Relaxed structures: Pm-3m TaIr3(111) on P-3m1 TiTe2(0001)

4 cells of TaIr3(111) on 9 of TiTe2(0001), with [1-10] along [11-20]; the film is strained by +3.2% and +3.2% in the plane and −1.3% along its normal. The learned potential PET-MAD placed the film on the substrate, for up to three pairs of terminations. DFT then relaxed up to 6 Å on each side of the interface, with the rest of the substrate held and the rest of the film rigid, and the same atoms of each slab alone.

The interface (72 Ir, 24 Ta, 36 Te and 18 Ti atoms), relaxed in r2SCAN+rVV10:
150
Lattice="11.347 0 0 -5.6735 9.8268 0 0 0 38.4" pbc="T T F"
Te 1.885 1.087 7.469
Te 5.667 1.087 7.469
Te 9.449 1.087 7.469
Te -0.006 4.363 7.469
Te 3.776 4.363 7.469
Te 7.558 4.363 7.469
Te -1.898 7.639 7.469
Te 1.885 7.639 7.469
Te 5.667 7.639 7.469
Ti 1.88 3.262 9.186
Ti 5.663 3.262 9.186
Ti 9.445 3.262 9.186
Ti -0.011 6.538 9.186
Ti 3.771 6.538 9.186
Ti 7.554 6.538 9.186
Ti -1.902 9.813 9.186
Ti 1.88 9.813 9.186
Ti 5.662 9.813 9.186
Te -0.007 2.182 10.894
Te 3.775 2.182 10.894
Te 7.557 2.182 10.894
Te -1.899 5.458 10.894
Te 1.884 5.458 10.894
Te 5.666 5.458 10.894
Te -3.79 8.733 10.894
Te -0.007 8.733 10.894
Te 3.775 8.733 10.894
Te 5.662 1.087 14
Te 1.832 1.131 14.088
Te 9.501 1.063 14.061
Te 3.676 4.416 14.114
Te 7.562 4.421 14.069
Te 1.876 7.529 14.126
Te -1.891 7.573 14.098
Te 5.634 7.624 14.132
Te 0.024 4.388 14.153
Ti 5.611 3.32 15.624
Ti -1.929 9.813 15.616
Ti 1.909 9.761 15.623
Ti 9.437 3.268 15.67
Ti 1.873 3.237 15.833
Ti -0.053 6.576 15.837
Ti 7.502 6.599 15.796
Ti 5.691 9.771 15.794
Ti 3.819 6.565 15.892
Te 7.487 2.149 17.221
Te 3.862 2.109 17.383
Te -0.031 8.855 17.38
Te -0.124 2.128 17.535
Te -2.015 5.379 17.538
Te -3.696 8.79 17.493
Te 3.758 8.785 17.547
Te 5.701 5.414 17.556
Te 1.907 5.46 17.706
Ta 1.478 1.938 20.035
Ir 4.279 1.945 19.958
Ta 7.134 1.927 20.006
Ir 10 1.945 19.99
Ir 0.064 4.393 20.036
Ir 2.844 4.392 20.009
Ir 5.716 4.381 19.987
Ir 8.581 4.399 19.989
Ta -1.355 6.847 20.031
Ir 1.445 6.809 20.003
Ta 4.292 6.834 20
Ir 7.11 6.816 19.993
Ir -2.838 9.27 19.984
Ir 0.048 9.276 19.958
Ir 2.878 9.301 19.981
Ir 5.687 9.29 19.992
Ir 1.45 0.311 22.127
Ta 4.293 0.288 22.058
Ir 7.13 0.303 22.119
Ta 9.963 0.289 22.075
Ir 2.858 2.741 22.146
Ir 5.723 2.734 22.119
Ir 8.536 2.739 22.111
Ir -1.374 5.23 22.149
Ta 1.456 5.203 22.105
Ir 4.282 5.225 22.135
Ta 7.13 5.197 22.075
Ir -2.783 7.643 22.126
Ir 0.027 7.645 22.146
Ir 2.884 7.641 22.135
Ir 5.682 7.643 22.117
Ir 0.064 2.738 22.152
Ir 0.035 1.105 24.348
Ir 2.872 1.1 24.348
Ir 5.712 1.108 24.347
Ir 8.542 1.111 24.35
Ir 7.127 3.557 24.346
Ir -2.802 6.021 24.349
Ir 5.712 6.024 24.343
Ir -1.39 8.481 24.346
Ir 4.294 8.479 24.342
Ta -1.381 3.562 24.4
Ir 1.456 3.562 24.361
Ta 4.299 3.56 24.395
Ir 0.035 6.022 24.362
Ir 2.872 6.019 24.355
Ta -4.216 8.477 24.398
Ta 1.456 8.483 24.395
Ta 1.454 1.925 26.554
Ir 4.291 1.926 26.555
Ta 7.127 1.925 26.554
Ir 9.964 1.926 26.555
Ir 0.036 4.384 26.553
Ir 2.871 4.381 26.553
Ir 5.71 4.384 26.553
Ir 8.544 4.381 26.553
Ta -1.383 6.839 26.554
Ir 1.454 6.839 26.555
Ta 4.29 6.839 26.554
Ir 7.128 6.839 26.555
Ir -2.801 9.297 26.553
Ir 0.034 9.295 26.553
Ir 2.873 9.297 26.553
Ir 5.708 9.295 26.553
Ir 1.454 0.285 28.782
Ta 4.287 0.289 28.841
Ir 7.128 0.285 28.782
Ta 9.96 0.289 28.841
Ir 0.031 2.746 28.783
Ir 2.874 2.748 28.781
Ir 5.704 2.746 28.783
Ir 8.548 2.748 28.781
Ir -1.383 5.198 28.782
Ta 1.45 5.202 28.841
Ir 4.291 5.198 28.782
Ta 7.123 5.202 28.841
Ir -2.806 7.66 28.783
Ir 0.038 7.661 28.781
Ir 2.867 7.66 28.783
Ir 5.711 7.661 28.781
Ir 0.003 1.084 30.94
Ir 2.903 1.087 30.941
Ir 5.677 1.084 30.94
Ir 8.577 1.087 30.941
Ta -1.384 3.561 30.88
Ir 1.454 3.599 30.942
Ta 4.289 3.561 30.88
Ir 7.127 3.599 30.942
Ir -2.833 5.998 30.94
Ir 0.066 6.001 30.941
Ir 2.84 5.998 30.94
Ir 5.74 6.001 30.941
Ta -4.221 8.475 30.88
Ir -1.383 8.513 30.942
Ta 1.453 8.475 30.88
Ir 4.29 8.513 30.942

The strained slab of Pm-3m TaIr3(111) alone (72 Ir and 24 Ta atoms), relaxed in r2SCAN+rVV10:
96
Lattice="11.347 0 0 -5.6735 9.8268 0 0 0 24" pbc="T T F"
Ir 4.297 1.867 6.548
Ir 9.971 1.867 6.548
Ir 0.083 4.395 6.548
Ir 2.827 4.401 6.545
Ir 5.757 4.395 6.548
Ir 8.5 4.401 6.545
Ir 1.46 6.78 6.548
Ir 7.134 6.78 6.548
Ir -2.753 9.308 6.548
Ir -0.01 9.315 6.545
Ir 2.92 9.308 6.548
Ir 5.663 9.315 6.545
Ta 1.465 1.912 6.571
Ta 7.138 1.912 6.571
Ta -1.372 6.825 6.571
Ta 4.301 6.825 6.571
Ta 4.289 0.282 8.627
Ta 9.962 0.282 8.627
Ta 1.452 5.195 8.627
Ta 7.125 5.195 8.627
Ir 1.45 0.297 8.68
Ir 7.124 0.297 8.68
Ir 0.049 2.729 8.68
Ir 2.856 2.732 8.68
Ir 5.723 2.729 8.68
Ir 8.529 2.732 8.68
Ir -1.387 5.21 8.68
Ir 4.287 5.21 8.68
Ir -2.787 7.642 8.68
Ir 0.019 7.645 8.68
Ir 2.886 7.642 8.68
Ir 5.693 7.645 8.68
Ir 0.04 1.104 10.9
Ir 2.868 1.102 10.898
Ir 5.713 1.104 10.9
Ir 8.541 1.102 10.898
Ir 1.452 3.55 10.9
Ir 7.125 3.55 10.9
Ta -1.38 3.554 10.921
Ta 4.293 3.554 10.921
Ir -2.797 6.017 10.9
Ir 0.031 6.015 10.898
Ir 2.876 6.017 10.9
Ir 5.705 6.015 10.898
Ta -4.217 8.468 10.921
Ir -1.385 8.463 10.9
Ta 1.457 8.468 10.921
Ir 4.289 8.463 10.9
Ta 1.451 1.919 13.101
Ir 4.288 1.92 13.101
Ta 7.124 1.919 13.101
Ir 9.962 1.92 13.101
Ir 0.033 4.378 13.1
Ir 2.868 4.375 13.099
Ir 5.707 4.378 13.1
Ir 8.542 4.375 13.099
Ta -1.386 6.832 13.101
Ir 1.451 6.833 13.101
Ta 4.287 6.832 13.101
Ir 7.125 6.833 13.101
Ir -2.803 9.291 13.1
Ir 0.031 9.289 13.099
Ir 2.87 9.291 13.1
Ir 5.705 9.289 13.099
Ir 1.451 0.279 15.329
Ir 7.125 0.279 15.329
Ir 0.028 2.74 15.33
Ir 2.871 2.741 15.328
Ir 5.701 2.74 15.33
Ir 8.545 2.741 15.328
Ir -1.385 5.192 15.329
Ir 4.288 5.192 15.329
Ir -2.809 7.654 15.33
Ir 0.035 7.655 15.328
Ir 2.865 7.654 15.33
Ir 5.708 7.655 15.328
Ta 4.284 0.283 15.388
Ta 9.957 0.283 15.388
Ta 1.447 5.196 15.388
Ta 7.12 5.196 15.388
Ta -1.387 3.555 17.427
Ta 4.286 3.555 17.427
Ta -4.224 8.469 17.427
Ta 1.45 8.469 17.427
Ir 0 1.078 17.487
Ir 2.9 1.081 17.488
Ir 5.674 1.078 17.487
Ir 8.574 1.081 17.488
Ir 1.451 3.593 17.489
Ir 7.124 3.593 17.489
Ir -2.836 5.992 17.487
Ir 0.064 5.995 17.488
Ir 2.837 5.992 17.487
Ir 5.737 5.995 17.488
Ir -1.386 8.507 17.489
Ir 4.287 8.507 17.489
